Relaxed structures from a DFT study of Zn on Ga's site at the Ga core of the 30° Shockley partial in GaAs (F-43m)

They can include metastable forms and reference structures, such as a clean host or a free molecule. Learned potentials proposed many of the starting structures, and made any amorphous part.

The defect in the perfect supercell (As288Ga287Zn, charge -1), relaxed in r2SCAN:
576
Lattice="20.8284 -19.6372 0 20.8284 19.6372 0 0 0 16.0337" pbc="T T T"
As 20.826 -17.184 0
Ga 23.139 -16.364 0
As 16.199 -13.908 0.001
As 23.141 -13.91 0
Ga 18.513 -13.09 0
Ga 25.456 -13.091 0
As 11.571 -10.636 0
As 18.514 -10.635 0
As 25.456 -10.637 0.001
Ga 13.885 -9.817 0
Ga 20.828 -9.818 0
As 13.885 -7.362 0
As 20.828 -7.363 0
As 27.766 -7.364 0.005
Ga 9.256 -6.544 0
Ga 16.2 -6.544 0
Ga 23.144 -6.547 0
As 9.256 -4.089 0
As 16.2 -4.089 0
As 23.146 -4.092 0
Ga 4.624 -3.272 0
Ga 11.57 -3.27 0
Ga 18.516 -3.272 0
As 4.626 -0.817 0
As 11.571 -0.816 0
As 18.516 -0.818 0
As 25.461 -0.821 -0.001
As 32.398 -0.814 0.005
As 39.34 -0.822 -0.001
Ga 6.94 0.002 0
Ga 13.885 0.004 0
Ga 20.831 0 0
As 6.942 2.456 0
As 13.886 2.458 0
As 20.83 2.454 0
As 27.774 2.452 0
As 34.714 2.456 0.001
Ga 9.257 3.278 0
Ga 16.201 3.277 -0.001
Ga 23.145 3.272 0
Ga 30.088 3.273 0
Ga 37.027 3.273 0
As 9.259 5.73 -0.001
As 16.199 5.729 -0.001
As 23.144 5.727 0
As 30.086 5.728 0
Ga 18.513 6.55 0
Ga 25.458 6.545 0
Ga 32.4 6.546 0
Ga 11.573 6.562 -0.001
As 18.511 9.002 -0.001
As 25.457 9 0
Ga 13.894 9.849 0.011
Ga 20.824 9.819 0
Ga 27.77 9.819 0
As 20.826 12.273 -0.001
As 27.771 12.274 0
Ga 16.174 13.073 0.011
Ga 23.138 13.09 0
As 23.14 15.546 0
Ga 18.499 16.357 -0.001
Ga 20.822 19.635 0
Ga 19.668 -16.365 2.004
As 19.67 -13.91 2.005
As 26.615 -13.908 2.004
Ga 15.042 -13.091 2.005
Ga 21.984 -13.091 2.005
As 15.042 -10.635 2.005
As 21.984 -10.637 2.005
As 28.932 -10.634 2.002
Ga 10.414 -9.817 2.004
Ga 17.356 -9.817 2.004
Ga 24.3 -9.819 2.004
As 10.414 -7.362 2.004
As 17.356 -7.362 2.005
As 24.297 -7.364 2.006
As 31.25 -7.359 1.993
Ga 33.583 -6.565 1.984
Ga 12.727 -6.543 2.004
Ga 19.672 -6.545 2.004
Ga 26.613 -6.549 2.004
As 5.784 -4.09 2.004
As 12.728 -4.089 2.004
As 19.673 -4.091 2.004
As 26.619 -4.093 2.004
As 33.555 -4.101 1.994
Ga 8.097 -3.271 2.004
Ga 15.043 -3.27 2.004
Ga 21.989 -3.274 2.004
Ga 28.94 -3.281 1.995
Ga 35.866 -3.283 1.996
As 1.155 -0.819 2.004
As 8.099 -0.816 2.004
As 15.043 -0.816 2.004
As 21.988 -0.819 2.004
As 28.932 -0.822 2.004
As 35.869 -0.824 2.002
Ga 3.468 0.001 2.005
Ga 10.413 0.003 2.004
Ga 17.358 0.001 2.004
Ga 24.305 -0.003 2.003
Ga 31.245 0.002 2.004
Ga 38.181 -0.004 2.003
As 3.47 2.455 2.004
As 10.414 2.457 2.004
As 17.358 2.455 2.003
As 24.302 2.453 2.004
As 31.242 2.458 2.006
As 38.184 2.453 2.004
Ga 5.784 3.275 2.004
Ga 12.728 3.279 2.004
Ga 19.673 3.274 2.004
Ga 26.617 3.27 2.004
Ga 33.557 3.272 2.004
As 12.729 5.73 2.002
As 19.672 5.727 2.003
As 26.615 5.726 2.004
As 33.557 5.729 2.005
Ga 15.046 6.546 2.007
Ga 21.986 6.546 2.004
Ga 28.929 6.546 2.005
Ga 8.102 6.551 2.003
As 15.046 8.993 2.006
As 21.986 9 2.003
As 28.928 9.001 2.004
Ga 10.422 9.826 1.995
Ga 17.355 9.82 2.007
Ga 24.299 9.818 2.004
As 17.365 12.273 2.006
As 24.299 12.273 2.004
Ga 19.672 13.088 2.008
Ga 26.612 13.092 2.004
As 19.669 15.544 2.002
Ga 21.98 16.363 2.004
As 20.826 -17.183 4.008
Ga 23.14 -16.364 4.008
As 16.199 -13.91 4.009
As 23.142 -13.909 4.008
Ga 18.513 -13.091 4.009
Ga 25.457 -13.09 4.008
As 11.571 -10.635 4.009
As 18.513 -10.636 4.009
As 25.459 -10.636 4.008
Ga 13.885 -9.817 4.008
Ga 20.828 -9.818 4.009
Ga 27.776 -9.818 4.006
As 13.884 -7.362 4.009
As 20.827 -7.364 4.009
As 27.776 -7.364 4.007
Ga 30.097 -6.551 3.998
Ga 9.256 -6.544 4.008
Ga 16.199 -6.544 4.008
Ga 23.143 -6.547 4.01
As 9.256 -4.089 4.009
As 16.2 -4.089 4.008
As 23.146 -4.092 4.008
As 30.09 -4.095 4.006
As 37.026 -4.094 4.005
Ga 4.626 -3.272 4.009
Ga 11.57 -3.27 4.009
Ga 18.516 -3.272 4.008
Ga 25.463 -3.276 4.007
Ga 32.408 -3.282 3.998
As 4.627 -0.817 4.009
As 11.571 -0.816 4.009
As 18.516 -0.818 4.008
As 25.46 -0.82 4.008
As 32.401 -0.823 4.007
As 39.34 -0.821 4.008
Ga 6.941 0.003 4.009
Ga 13.886 0.003 4.008
Ga 20.831 0 4.008
Ga 27.777 -0.005 4.007
Ga 34.714 -0.005 4.006
As 6.942 2.457 4.008
As 13.886 2.457 4.008
As 20.831 2.454 4.008
As 27.773 2.452 4.008
As 34.714 2.452 4.008
Ga 9.257 3.277 4.008
Ga 16.202 3.272 4.01
Ga 23.145 3.271 4.008
Ga 30.087 3.273 4.01
Ga 37.026 3.271 4.008
As 9.258 5.73 4.008
As 16.203 5.723 4.01
As 23.144 5.726 4.008
As 30.085 5.729 4.01
Ga 18.516 6.545 4.009
Ga 25.458 6.544 4.008
Ga 32.4 6.546 4.009
Ga 11.574 6.552 4.007
As 11.574 9.003 4.005
As 18.517 8.998 4.009
As 25.458 8.999 4.008
Ga 13.891 9.82 4.007
Ga 20.829 9.818 4.009
Ga 27.77 9.82 4.008
As 13.886 12.273 4.011
As 20.833 12.272 4.01
As 27.771 12.274 4.008
Ga 16.2 13.086 4.007
Ga 23.144 13.091 4.01
As 23.141 15.546 4.008
Ga 18.509 16.36 4.007
Ga 20.824 19.635 4.008
Ga 19.669 -16.365 6.013
As 19.67 -13.91 6.013
As 26.615 -13.908 6.013
Ga 15.042 -13.091 6.013
Ga 21.985 -13.091 6.013
As 15.041 -10.636 6.013
As 21.986 -10.637 6.013
As 28.931 -10.635 6.013
Ga 10.413 -9.817 6.013
Ga 17.356 -9.818 6.013
Ga 24.302 -9.818 6.013
As 10.413 -7.362 6.013
As 17.355 -7.363 6.013
As 24.302 -7.364 6.013
As 31.244 -7.363 6.012
Ga 33.563 -6.551 6.012
Ga 12.727 -6.543 6.013
Ga 19.67 -6.545 6.013
Ga 26.621 -6.549 6.012
As 5.784 -4.09 6.013
As 12.728 -4.089 6.013
As 19.672 -4.091 6.013
As 26.619 -4.093 6.012
As 33.556 -4.094 6.012
Ga 8.098 -3.27 6.013
Ga 15.043 -3.27 6.013
Ga 21.989 -3.274 6.012
Ga 28.937 -3.279 6.012
Ga 35.871 -3.28 6.012
As 1.155 -0.819 6.013
As 8.099 -0.816 6.013
As 15.043 -0.817 6.013
As 21.988 -0.819 6.013
As 28.932 -0.822 6.012
As 35.87 -0.822 6.013
Ga 3.468 0.001 6.013
Ga 10.413 0.004 6.013
Ga 17.359 -0.001 6.013
Ga 24.304 -0.002 6.013
Ga 31.248 -0.006 6.012
Ga 38.182 -0.004 6.013
As 3.47 2.455 6.013
As 10.414 2.457 6.013
As 17.36 2.452 6.013
As 24.302 2.453 6.013
As 31.243 2.452 6.013
As 38.184 2.453 6.013
Ga 5.784 3.275 6.013
Ga 12.729 3.277 6.013
Ga 19.674 3.272 6.013
Ga 26.617 3.27 6.013
Ga 33.557 3.271 6.013
As 12.729 5.73 6.013
As 19.674 5.725 6.013
As 26.615 5.726 6.013
As 33.556 5.727 6.013
Ga 8.102 6.55 6.013
Ga 15.045 6.546 6.013
Ga 21.988 6.544 6.013
Ga 28.928 6.547 6.013
As 15.044 8.998 6.013
As 21.988 8.998 6.013
As 28.928 9.002 6.013
Ga 10.421 9.821 6.012
Ga 17.358 9.818 6.013
Ga 24.301 9.818 6.013
As 17.359 12.272 6.013
As 24.303 12.272 6.013
Ga 19.671 13.089 6.013
Ga 26.615 13.092 6.013
As 19.669 15.545 6.013
Ga 21.982 16.363 6.013
As 20.826 -17.183 8.017
Ga 23.14 -16.364 8.017
As 16.199 -13.91 8.017
As 23.142 -13.909 8.017
Ga 18.513 -13.091 8.017
Ga 25.457 -13.09 8.017
As 11.57 -10.635 8.017
As 18.513 -10.636 8.017
As 25.458 -10.636 8.017
Ga 13.884 -9.817 8.017
Ga 20.828 -9.819 8.016
Ga 27.776 -9.818 8.019
As 13.884 -7.362 8.017
As 20.827 -7.364 8.016
As 27.775 -7.363 8.018
Ga 30.096 -6.551 8.026
Ga 9.256 -6.544 8.018
Ga 16.198 -6.544 8.017
Ga 23.142 -6.547 8.015
As 9.256 -4.089 8.017
As 16.2 -4.089 8.017
As 23.145 -4.092 8.017
As 30.09 -4.094 8.019
As 37.025 -4.094 8.02
Ga 4.625 -3.272 8.017
Ga 11.57 -3.27 8.017
Ga 18.516 -3.272 8.017
Ga 25.463 -3.276 8.018
Ga 32.408 -3.282 8.025
As 4.627 -0.817 8.017
As 11.571 -0.816 8.017
As 18.516 -0.818 8.018
As 25.46 -0.82 8.016
As 32.4 -0.822 8.018
As 39.34 -0.821 8.018
Ga 6.941 0.003 8.017
Ga 13.885 0.003 8.017
Ga 20.831 -0.001 8.017
Ga 27.777 -0.005 8.018
Ga 34.714 -0.005 8.019
As 6.942 2.457 8.017
As 13.886 2.457 8.017
As 20.831 2.454 8.018
As 27.773 2.452 8.017
As 34.714 2.452 8.017
Ga 9.257 3.277 8.017
Ga 16.202 3.272 8.016
Ga 23.145 3.271 8.018
Ga 30.087 3.274 8.015
Ga 37.026 3.271 8.017
As 9.258 5.73 8.018
As 16.203 5.723 8.015
As 23.144 5.726 8.018
As 30.085 5.729 8.016
Ga 18.516 6.545 8.017
Ga 25.458 6.544 8.017
Ga 32.4 6.547 8.017
Ga 11.574 6.552 8.018
As 11.573 9.004 8.02
As 18.516 8.998 8.017
As 25.458 8.999 8.018
Ga 13.891 9.82 8.018
Ga 20.829 9.818 8.017
Ga 27.77 9.82 8.018
As 13.885 12.273 8.014
As 20.833 12.272 8.015
As 27.771 12.274 8.018
Ga 16.2 13.086 8.018
Ga 23.144 13.091 8.016
As 23.141 15.546 8.018
Ga 18.509 16.36 8.018
Ga 20.824 19.635 8.017
Ga 19.668 -16.366 10.021
As 19.669 -13.91 10.021
As 26.615 -13.908 10.021
Ga 15.042 -13.09 10.021
Ga 21.984 -13.092 10.021
As 15.042 -10.635 10.021
As 21.984 -10.637 10.02
As 28.932 -10.634 10.023
Ga 10.413 -9.817 10.021
Ga 17.356 -9.817 10.021
Ga 24.299 -9.819 10.021
As 10.413 -7.362 10.022
As 17.356 -7.362 10.021
As 24.296 -7.365 10.019
As 31.25 -7.359 10.031
Ga 33.582 -6.564 10.04
Ga 12.727 -6.543 10.021
Ga 19.671 -6.545 10.021
Ga 26.612 -6.549 10.02
As 5.784 -4.09 10.022
As 12.728 -4.089 10.021
As 19.673 -4.091 10.021
As 26.619 -4.093 10.021
As 33.554 -4.1 10.031
Ga 8.097 -3.271 10.021
Ga 15.043 -3.27 10.021
Ga 21.989 -3.274 10.021
Ga 28.94 -3.281 10.03
Ga 35.865 -3.283 10.03
As 1.155 -0.819 10.021
As 8.098 -0.816 10.021
As 15.043 -0.816 10.021
As 21.988 -0.819 10.021
As 28.932 -0.822 10.021
As 35.869 -0.823 10.023
Ga 3.468 0.001 10.021
Ga 10.413 0.004 10.021
Ga 17.358 0.002 10.022
Ga 24.305 -0.003 10.022
Ga 31.245 0.002 10.021
Ga 38.18 -0.004 10.023
As 3.47 2.455 10.021
As 10.414 2.457 10.021
As 17.358 2.455 10.022
As 24.302 2.453 10.021
As 31.242 2.458 10.019
As 38.184 2.453 10.021
Ga 5.784 3.275 10.021
Ga 12.728 3.279 10.022
Ga 19.673 3.274 10.021
Ga 26.617 3.271 10.021
Ga 33.557 3.273 10.021
As 12.729 5.731 10.023
As 19.672 5.727 10.022
As 26.615 5.726 10.022
As 33.557 5.729 10.021
Ga 15.046 6.545 10.018
Ga 21.986 6.545 10.022
Ga 28.929 6.546 10.021
Ga 8.101 6.551 10.023
As 15.045 8.992 10.019
As 21.986 9 10.022
As 28.928 9.001 10.021
Ga 10.421 9.827 10.03
Ga 17.355 9.82 10.019
Ga 24.299 9.818 10.022
As 17.365 12.273 10.019
As 24.299 12.273 10.022
Ga 19.672 13.089 10.018
Ga 26.612 13.092 10.022
As 19.668 15.545 10.023
Ga 21.98 16.363 10.022
As 20.826 -17.184 12.025
Ga 23.139 -16.365 12.025
As 16.199 -13.908 12.025
As 23.141 -13.91 12.025
Ga 18.513 -13.091 12.025
Ga 25.455 -13.091 12.025
As 11.571 -10.635 12.025
As 18.513 -10.635 12.025
As 25.455 -10.637 12.024
Ga 13.885 -9.817 12.025
Ga 20.828 -9.818 12.025
Ga 27.771 -9.817 12.028
As 13.885 -7.362 12.025
As 20.828 -7.363 12.025
As 27.766 -7.364 12.02
Ga 9.256 -6.544 12.026
Ga 16.199 -6.544 12.025
Ga 23.143 -6.547 12.025
As 9.256 -4.089 12.026
As 16.2 -4.089 12.025
As 23.146 -4.092 12.025
As 30.097 -4.1 12.027
As 37.02 -4.1 12.033
Ga 4.624 -3.272 12.026
Ga 11.57 -3.27 12.026
Ga 18.516 -3.272 12.025
Ga 25.464 -3.277 12.026
As 4.626 -0.818 12.026
As 11.571 -0.816 12.026
As 18.516 -0.818 12.025
As 25.461 -0.821 12.025
As 32.398 -0.814 12.02
As 39.339 -0.822 12.026
Ga 6.94 0.002 12.025
Ga 13.885 0.004 12.026
Ga 20.831 0 12.025
Ga 27.778 -0.004 12.027
Ga 34.712 -0.001 12.028
As 6.942 2.456 12.025
As 13.886 2.458 12.026
As 20.83 2.454 12.026
As 27.773 2.452 12.025
As 34.714 2.456 12.024
Ga 9.257 3.279 12.025
Ga 16.201 3.277 12.026
Ga 23.145 3.272 12.025
Ga 30.087 3.273 12.025
Ga 37.027 3.273 12.025
As 9.259 5.731 12.026
As 16.199 5.729 12.027
As 23.144 5.727 12.026
As 30.086 5.729 12.025
Ga 18.513 6.55 12.026
Ga 25.458 6.545 12.026
Ga 32.4 6.546 12.025
Ga 11.573 6.562 12.027
As 11.577 9.011 12.033
As 18.511 9.002 12.027
As 25.457 9 12.026
Ga 13.894 9.849 12.014
Ga 20.824 9.819 12.026
Ga 27.77 9.819 12.026
As 13.877 12.279 12.043
As 20.826 12.273 12.027
As 27.77 12.274 12.026
Ga 16.173 13.073 12.014
Ga 23.138 13.09 12.026
As 23.14 15.546 12.026
Ga 18.499 16.357 12.027
Ga 20.822 19.634 12.025
Ga 30.09 -6.564 12.053
Ga 32.418 -3.272 12.053
Ga 19.67 -16.362 14.03
As 19.671 -13.907 14.03
As 26.61 -13.913 14.03
Ga 15.042 -13.091 14.03
Ga 21.985 -13.09 14.03
As 15.042 -10.635 14.03
As 21.985 -10.636 14.029
As 28.925 -10.644 14.029
Ga 10.414 -9.817 14.03
Ga 17.357 -9.817 14.03
Ga 24.301 -9.818 14.029
Ga 31.229 -9.788 14.029
As 10.414 -7.362 14.03
As 17.356 -7.362 14.03
As 24.299 -7.364 14.029
As 31.26 -7.358 14.029
Ga 26.617 -6.551 14.029
Ga 12.728 -6.544 14.03
Ga 19.672 -6.545 14.029
Zn 33.558 -6.547 14.031
As 5.784 -4.09 14.03
As 12.728 -4.089 14.03
As 19.673 -4.091 14.029
As 26.62 -4.094 14.029
As 33.557 -4.111 14.029
Ga 8.097 -3.27 14.03
Ga 15.043 -3.27 14.03
Ga 21.989 -3.274 14.029
Ga 28.942 -3.282 14.029
Ga 35.837 -3.272 14.029
As 1.153 -0.82 14.03
As 8.099 -0.816 14.03
As 15.043 -0.816 14.03
As 21.988 -0.819 14.03
As 28.933 -0.823 14.029
As 35.876 -0.814 14.029
Ga 3.466 -0.001 14.03
Ga 10.413 0.005 14.03
Ga 17.358 0.002 14.03
Ga 24.305 -0.002 14.029
Ga 31.249 -0.001 14.03
Ga 38.183 0.003 14.03
As 3.468 2.453 14.03
As 10.414 2.458 14.03
As 17.358 2.455 14.03
As 24.302 2.453 14.03
As 31.243 2.456 14.029
As 38.187 2.458 14.03
Ga 5.781 3.272 14.03
Ga 12.728 3.281 14.03
Ga 19.672 3.274 14.03
Ga 26.617 3.271 14.029
Ga 33.557 3.272 14.029
As 12.729 5.733 14.03
As 19.671 5.728 14.03
As 26.615 5.727 14.03
As 33.557 5.728 14.03
Ga 8.096 6.545 14.03
Ga 21.985 6.546 14.03
Ga 28.929 6.546 14.03
Ga 15.042 6.561 14.03
As 15.034 9.009 14.029
As 21.985 9 14.03
As 28.928 9.001 14.03
Ga 17.346 9.826 14.03
Ga 24.297 9.819 14.03
As 17.345 12.277 14.029
As 24.299 12.273 14.03
Ga 19.656 13.087 14.03
Ga 26.612 13.092 14.03
As 19.666 15.543 14.03
Ga 21.977 16.361 14.03
Ga 27.772 -9.817 16.03
Ga 30.09 -6.564 16.005
As 30.098 -4.1 16.031
As 37.02 -4.1 16.026
Ga 25.464 -3.277 16.032
Ga 32.418 -3.272 16.005
Ga 27.778 -0.005 16.032
Ga 34.712 -0.002 16.03
As 11.577 9.011 16.025
As 13.879 12.277 16.017
